Relaxed surfaces of Cs2SiF6 (Fm-3m)

Miller indices refer to the conventional cell with roughly a = 8.8 Å. A slab's termination, or an adsorbate's site, needn't be the most stable one. Unless it was free, the lattice is the bulk crystal's, which may come from another functional.

A (100) slab with F4Si beyond the crystal's formula (10 Cs, 34 F and 6 Si atoms), relaxed in r2SCAN+rVV10:
50
Lattice="6.2005 0 0 0 12.401 0 0 0 29.5333" pbc="T T F"
F 1.141 1.184 8.344
F 5.059 1.184 8.344
F 1.141 11.293 8.328
F 5.06 11.293 8.328
Si 0 0.036 8.629
F 0 0.023 10.256
Cs 0 9.162 10.444
Cs 3.1 0.028 10.48
Cs 0 3.274 10.519
F 3.1 9.325 10.835
F 3.1 3.098 10.892
F 1.891 8.123 12.543
F 4.31 8.123 12.543
Si 3.1 9.302 12.53
F 1.895 10.516 12.531
F 4.306 10.516 12.531
F 1.895 1.89 12.577
F 4.305 1.89 12.577
Si 3.1 3.104 12.589
F 1.891 4.284 12.608
F 4.309 4.284 12.608
F 3.1 9.325 14.232
F 3.1 3.069 14.289
Cs 3.1 6.216 14.667
Cs 0 9.312 14.764
Cs 3.1 12.39 14.77
Cs 0 3.085 14.866
F 0 6.232 15.245
F 0 12.377 15.301
F 1.209 5.017 16.925
F 4.991 5.017 16.925
Si 0 6.196 16.944
F 1.209 1.177 16.991
F 4.991 1.177 16.991
F 1.205 7.41 16.957
F 4.996 7.41 16.957
F 1.205 11.186 17.003
F 4.995 11.186 17.003
Si 0 12.4 17.003
F 0 6.203 18.641
F 0 12.377 18.698
Cs 3.1 6.027 19.014
Cs 3.1 0.139 19.089
Cs 0 9.273 19.053
F 3.1 9.277 19.278
Si 3.1 9.264 20.904
F 1.959 8.117 21.189
F 4.241 8.117 21.189
F 1.959 10.409 21.205
F 4.241 10.409 21.205

A (100) slab (6 Cs, 18 F and 3 Si atoms), relaxed in r2SCAN+rVV10:
27
Lattice="6.2005 0 0 0 6.2005 0 0 0 29.5333" pbc="T T F"
Cs 3.1 0 8.493
F 3.1 3.1 8.664
F 1.906 1.891 10.373
F 4.294 1.891 10.373
Si 3.1 3.1 10.363
F 1.906 4.309 10.373
F 4.294 4.309 10.373
F 3.1 3.1 12.066
Cs 0 3.1 12.515
Cs 3.1 0 12.627
F 0 0 13.067
Si 0 0 14.767
F 1.201 1.201 14.767
F 5 1.201 14.767
F 1.201 4.999 14.767
F 5 4.999 14.767
F 0 0 16.466
Cs 3.1 0 16.906
Cs 0 3.1 17.019
F 3.1 3.1 17.467
F 1.906 1.891 19.16
F 4.294 1.891 19.16
Si 3.1 3.1 19.17
F 1.906 4.309 19.16
F 4.294 4.309 19.16
F 3.1 3.1 20.869
Cs 3.1 0 21.04

A (100) slab with F4Si beyond the crystal's formula (10 Cs, 34 F and 6 Si atoms), relaxed in r2SCAN+rVV10:
50
Lattice="6.2005 0 0 0 12.401 0 0 0 29.5333" pbc="T T F"
Cs 0 9.301 8.435
F 3.1 9.301 8.69
F 1.957 1.957 10.407
F 4.243 1.957 10.407
F 1.957 4.243 10.407
F 4.243 4.243 10.407
F 1.891 8.109 10.403
F 4.309 8.109 10.403
Si 3.1 9.301 10.376
F 1.891 10.493 10.403
F 4.309 10.493 10.403
Si 3.1 3.1 10.699
F 3.1 9.301 12.095
F 3.1 3.1 12.328
Cs 3.1 6.301 12.541
Cs 3.1 12.3 12.541
Cs 0 3.1 12.591
Cs 0 9.301 12.601
F 0 6.217 13.068
F 0 12.385 13.068
Si 0 0 14.767
F 1.202 1.201 14.751
F 4.999 1.201 14.751
F 1.202 4.999 14.751
F 4.999 4.999 14.751
Si 0 6.201 14.767
F 1.202 7.402 14.782
F 4.999 7.402 14.782
F 1.202 11.2 14.782
F 4.999 11.2 14.782
F 0 0.017 16.465
F 0 6.184 16.465
Cs 0 3.1 16.932
Cs 0 9.301 16.942
Cs 3.1 0.101 16.993
Cs 3.1 6.1 16.993
F 3.1 9.301 17.205
F 3.1 3.1 17.439
Si 3.1 9.301 18.835
F 1.891 1.908 19.13
F 4.309 1.908 19.13
F 1.891 4.293 19.13
F 4.309 4.293 19.13
F 1.957 8.158 19.126
F 4.243 8.158 19.126
F 1.957 10.444 19.126
F 4.243 10.444 19.126
Si 3.1 3.1 19.158
F 3.1 3.1 20.843
Cs 0 3.1 21.099

A (100) slab with Cs2F2 beyond the crystal's formula (14 Cs, 38 F and 6 Si atoms), relaxed in r2SCAN+rVV10:
58
Lattice="6.2005 0 0 0 12.401 0 0 0 30.5197" pbc="T T F"
F 0 0 8.177
Cs 3.1 0 8.721
Cs 0 2.751 8.828
Cs 0 9.65 8.828
F 3.1 2.955 9.156
F 3.1 9.446 9.156
F 1.887 4.207 10.824
F 4.313 4.207 10.824
F 1.887 8.194 10.824
F 4.313 8.194 10.824
F 1.907 1.816 10.902
F 4.293 1.816 10.902
Si 3.1 3.045 10.863
Si 3.1 9.356 10.863
F 1.907 10.585 10.902
F 4.293 10.585 10.902
F 3.1 3.079 12.562
F 3.1 9.322 12.562
Cs 3.1 6.201 12.95
Cs 3.1 0 13.114
Cs 0 3.11 13.087
Cs 0 9.291 13.087
F 0 0 13.563
F 0 6.201 13.558
Si 0 0 15.26
F 1.2 1.203 15.26
F 5.001 1.203 15.26
F 1.202 5.001 15.26
F 4.998 5.001 15.26
Si 0 6.201 15.26
F 1.202 7.4 15.26
F 4.998 7.4 15.26
F 1.2 11.198 15.26
F 5.001 11.198 15.26
F 0 0 16.957
F 0 6.201 16.961
Cs 3.1 0 17.406
Cs 0 3.11 17.433
Cs 0 9.291 17.433
Cs 3.1 6.201 17.569
F 3.1 3.079 17.957
F 3.1 9.322 17.957
F 1.907 1.816 19.618
F 4.293 1.816 19.618
F 1.907 10.585 19.618
F 4.293 10.585 19.618
Si 3.1 3.045 19.657
F 1.887 4.207 19.696
F 4.313 4.207 19.696
F 1.887 8.194 19.696
F 4.313 8.194 19.696
Si 3.1 9.356 19.657
F 3.1 2.955 21.364
F 3.1 9.446 21.364
Cs 0 2.751 21.692
Cs 0 9.65 21.692
Cs 3.1 0 21.799
F 0 0 22.343

A (100) slab with Cs2F2 beyond the crystal's formula (14 Cs, 38 F and 6 Si atoms), relaxed in r2SCAN+rVV10:
58
Lattice="8.7688 0 0 0 8.7688 0 0 0 30.5197" pbc="T T F"
F 0.655 8.114 7.927
Cs 1.747 1.698 8.792
Cs 2.472 6.297 8.795
Cs 7.071 7.022 8.792
F 0.112 4.396 9.144
F 4.372 8.657 9.144
F 4.217 1.625 10.808
Si 0.047 4.383 10.846
F 7.144 4.552 10.808
Si 4.386 8.722 10.846
F 6.071 0.073 10.862
F 8.696 2.698 10.862
F 1.752 4.251 10.88
F 0.212 6.087 10.855
F 4.518 7.017 10.88
F 2.682 8.557 10.855
F 0.026 4.395 12.548
F 4.374 8.743 12.548
Cs 6.55 2.219 12.958
Cs 2.198 2.166 13.081
Cs 2.209 6.56 13.126
Cs 6.603 6.571 13.081
F 4.373 4.395 13.561
F 0.015 8.754 13.559
F 7.071 0.001 15.242
F 8.768 1.698 15.242
F 4.383 2.686 15.247
F 6.083 4.386 15.247
Si 0 0 15.26
F 2.686 4.383 15.273
Si 4.384 4.384 15.26
F 4.386 6.083 15.273
F 0.001 7.071 15.278
F 1.698 8.768 15.278
F 8.754 0.015 16.96
F 4.395 4.373 16.959
Cs 2.166 2.198 17.439
Cs 6.56 2.209 17.393
Cs 6.571 6.603 17.439
Cs 2.219 6.55 17.562
F 4.395 0.026 17.972
F 8.743 4.374 17.972
F 4.251 1.752 19.64
F 7.017 4.518 19.64
Si 4.383 0.047 19.674
F 6.087 0.212 19.664
F 8.557 2.682 19.664
F 1.625 4.217 19.711
Si 8.722 4.386 19.674
F 0.073 6.071 19.658
F 4.552 7.144 19.711
F 2.698 8.696 19.658
F 4.396 0.112 21.376
F 8.657 4.372 21.376
Cs 1.698 1.747 21.727
Cs 6.297 2.472 21.725
Cs 7.022 7.071 21.727
F 8.114 0.655 22.593

A (100) slab with F8Si2 beyond the crystal's formula (8 Cs, 32 F and 6 Si atoms), relaxed in r2SCAN+rVV10:
46
Lattice="8.7688 0 0 0 8.7688 0 0 0 28.5468" pbc="T T F"
F 0 0.446 8.017
Si 0 0.261 9.606
F 1.424 8.269 9.64
F 7.345 8.269 9.64
F 4.384 2.853 9.826
F 4.384 5.934 9.813
F 0 1.847 9.931
F 2.725 4.394 10.233
F 6.044 4.394 10.233
Si 4.384 4.397 10.315
F 0 0.026 11.374
F 4.384 4.403 11.953
Cs 2.139 2.136 12.076
Cs 6.63 2.136 12.076
Cs 2.119 6.662 12.056
Cs 6.65 6.662 12.056
F 4.384 0.012 12.573
F 0 4.392 12.577
F 2.681 0 14.273
Si 4.384 0 14.273
F 6.088 0 14.273
F 4.384 1.693 14.287
F 0 2.677 14.267
Si 0 4.384 14.273
F 1.694 4.384 14.273
F 7.075 4.384 14.273
F 0 6.091 14.28
F 4.384 7.076 14.26
F 0 4.376 15.97
F 4.384 8.757 15.974
Cs 2.119 2.107 16.49
Cs 6.65 2.107 16.49
Cs 2.139 6.633 16.47
Cs 6.63 6.633 16.47
F 4.384 4.366 16.594
F 0 8.743 17.173
Si 4.384 4.371 18.232
F 2.725 4.374 18.314
F 6.044 4.374 18.314
F 0 6.922 18.615
F 4.384 2.834 18.734
F 4.384 5.915 18.721
F 1.424 0.5 18.907
F 7.345 0.5 18.907
Si 0 8.508 18.941
F 0 8.323 20.53
